Relaxed crystal structures

Y2Mn3P4 (P63/mmc), relaxed in r2SCAN+rVV10:
{"group": "P6_3/mmc", "cell": {"a": 3.936, "c": 23.013}, "sites": [["Y", "4f", "1/3", "2/3", 0.5701], ["Mn", "2c", "1/3", "2/3", 0.25], ["Mn", "4e", 0, 0, 0.185], ["P", "2a", 0, 0, 0], ["P", "2d", "1/3", "2/3", 0.75], ["P", "4f", "1/3", "2/3", 0.145]]}

Y2Mn3P4 (P-3m1), relaxed in r2SCAN+rVV10:
{"group": "P-3m1", "cell": {"a": 7.966, "c": 6.572}, "sites": [["Y", "1a", 0, 0, 0], ["Y", "3e", 0.5, 0, 0], ["Mn", "6i", 0.1696, 0.3392, 0.6195], ["P", "6i", 0.1659, 0.3318, 0.2568], ["P", "2d", "2/3", "1/3", 0.2447]]}

Y2Mn3P4 (Cmce), relaxed in r2SCAN+rVV10:
{"group": "Cmce", "cell": {"a": 5.782, "b": 14.512, "c": 7.23}, "sites": [["Y", "8f", 0, 0.1115, 0.4156], ["Mn", "4a", 0, 0, 0], ["Mn", "8e", 0.25, 0.2912, 0.25], ["P", "8f", 0, 0.1933, 0.0626], ["P", "8e", 0.25, 0.4589, 0.25]]}

Mn3P2 (Cmcm), relaxed in r2SCAN+rVV10:
{"group": "Cmcm", "cell": {"a": 3.501, "b": 7.619, "c": 10.353}, "sites": [["Mn", "4c", 0, 0.0041, 0.25], ["Mn", "8f", 0, 0.3042, 0.5951], ["P", "4a", 0, 0, 0], ["P", "4c", 0, 0.3017, 0.25]]}

Y2Mn3P4 (R-3m), relaxed in r2SCAN+rVV10:
{"group": "R-3m", "cell": {"a": 3.983, "c": 37.486}, "sites": [["Y", "6c", 0, 0, 0.409], ["Mn", "3a", 0, 0, 0], ["Mn", "6c", 0, 0, 0.1883], ["P", "6c", 0, 0, 0.2971], ["P", "6c", 0, 0, 0.1244]]}

Y2Mn3P4 (C2/m), relaxed in r2SCAN+rVV10:
{"group": "C2/m", "cell": {"a": 15.085, "b": 4.012, "c": 11.586, "beta": 102.44}, "sites": [["Y", "4i", 0.3416, 0, 0.1049], ["Y", "4i", 0.7824, 0, 0.3717], ["Mn", "4i", 0.1248, 0, 0.1409], ["Mn", "4i", 0.5753, 0, 0.4383], ["Mn", "4i", 0.0121, 0, 0.713], ["P", "4i", 0.9626, 0, 0.0771], ["P", "4i", 0.4171, 0, 0.3511], ["P", "4i", 0.8548, 0, 0.6254], ["P", "4i", 0.2818, 0, 0.866]]}

Y2Mn3P4 (P21/m), relaxed in r2SCAN+rVV10:
{"group": "P2_1/m", "cell": {"a": 6.889, "b": 8.03, "c": 6.558, "beta": 90.04}, "sites": [["Y", "2e", 0.0083, 0.25, -0.0124], ["Y", "2b", 0.5, 0, 0], ["Mn", "2e", 0.3403, 0.75, 0.6199], ["Mn", "4f", 0.8274, -0.0096, 0.6169], ["P", "2e", 0.3377, 0.25, 0.2416], ["P", "2e", 0.3274, 0.75, 0.2582], ["P", "4f", 0.8375, 0.01, 0.2545]]}

Y2Mn3P4 (Cmc21), relaxed in r2SCAN+rVV10:
{"group": "Cmc2_1", "cell": {"a": 3.996, "b": 6.872, "c": 26.149}, "sites": [["Y", "4a", 0, 0.1292, 0], ["Y", "4a", 0, 0.2031, 0.3755], ["Mn", "4a", 0, 0.2036, 0.6654], ["Mn", "4a", 0, 0.4591, 0.7755], ["Mn", "4a", 0, 0.4625, 0.0977], ["P", "4a", 0, 0.1296, 0.8116], ["P", "4a", 0, 0.2041, 0.5667], ["P", "4a", 0, 0.4602, 0.1873], ["P", "4a", 0, 0.4631, 0.9389]]}

Y2Mn3P4 (Pnma), relaxed in r2SCAN+rVV10:
{"group": "Pnma", "cell": {"a": 26.252, "b": 3.979, "c": 6.88}, "sites": [["Y", "4c", 0.0613, 0.25, 0.9155], ["Y", "4c", 0.0626, 0.75, 0.4178], ["Mn", "4c", 0.1608, 0.25, 0.2348], ["Mn", "4c", 0.1606, 0.75, 0.767], ["Mn", "4c", 0.2251, 0.25, 0.579], ["P", "4c", 0.0005, 0.25, 0.253], ["P", "4c", 0.1305, 0.25, 0.5823], ["P", "4c", 0.1236, 0.75, 0.0836], ["P", "4c", 0.2503, 0.25, 0.2475]]}

Mn3P2 (P42/nmc), relaxed in r2SCAN+rVV10:
{"group": "P4_2/nmc", "origin": 1, "cell": {"a": 7.916, "c": 11.532}, "sites": [["Mn", "8g", 0, 0.2362, 0.1197], ["Mn", "8g", 0, 0.2634, 0.3697], ["Mn", "8g", 0, 0.2459, 0.6171], ["P", "4c", 0, 0, 0.2587], ["P", "4d", 0, 0.5, 0.2329], ["P", "8f", 0.252, 0.252, 0]]}

Mn3P2 (P42/mcm), relaxed in r2SCAN+rVV10:
{"group": "P4_2/mcm", "cell": {"a": 5.587, "c": 5.712}, "sites": [["Mn", "2d", 0.5, 0.5, 0.25], ["Mn", "4e", 0, 0.5, 0.25], ["P", "4i", 0.2564, 0.2564, 0]]}

Y2Mn3P4 (C2/m), relaxed in r2SCAN+rVV10:
{"group": "C2/m", "cell": {"a": 13.862, "b": 7.973, "c": 26.17, "beta": 89.35}, "sites": [["Y", "4i", 0.2547, 0, 0.3137], ["Y", "4i", 0.7517, 0, 0.3122], ["Y", "8j", 0.5038, 0.2456, 0.3126], ["Y", "4i", 0.4176, 0, 0.4378], ["Y", "4i", 0.918, 0, 0.4374], ["Y", "8j", 0.668, 0.2504, 0.4376], ["Mn", "4i", 0.5833, 0, 0.0309], ["Mn", "8j", 0.3338, 0.2506, 0.0306], ["Mn", "4i", 0.7509, 0, 0.0925], ["Mn", "8j", 0.5023, 0.2515, 0.0933], ["Mn", "4i", 0.9163, 0, 0.1561], ["Mn", "8j", 0.6685, 0.2467, 0.1561], ["Mn", "4i", 0.0884, 0, 0.2189], ["Mn", "8j", 0.8409, 0.2676, 0.2154], ["P", "4i", 0.2524, 0, -0.0011], ["P", "4g", 0, 0.2572, 0], ["P", "4i", 0.0824, 0, 0.1275], ["P", "4i", 0.5868, 0, 0.1223], ["P", "8j", 0.3349, 0.2579, 0.1234], ["P", "4i", 0.4236, 0, 0.2515], ["P", "4i", 0.9189, 0, 0.2466], ["P", "8j", 0.6737, 0.2536, 0.2474], ["P", "4i", 0.0853, 0, 0.3746], ["P", "4i", 0.5864, 0, 0.3745], ["P", "8j", 0.3358, 0.2526, 0.3747], ["P", "4i", 0.2502, 0, 0.4998], ["P", "4h", 0, 0.2508, 0.5]]}
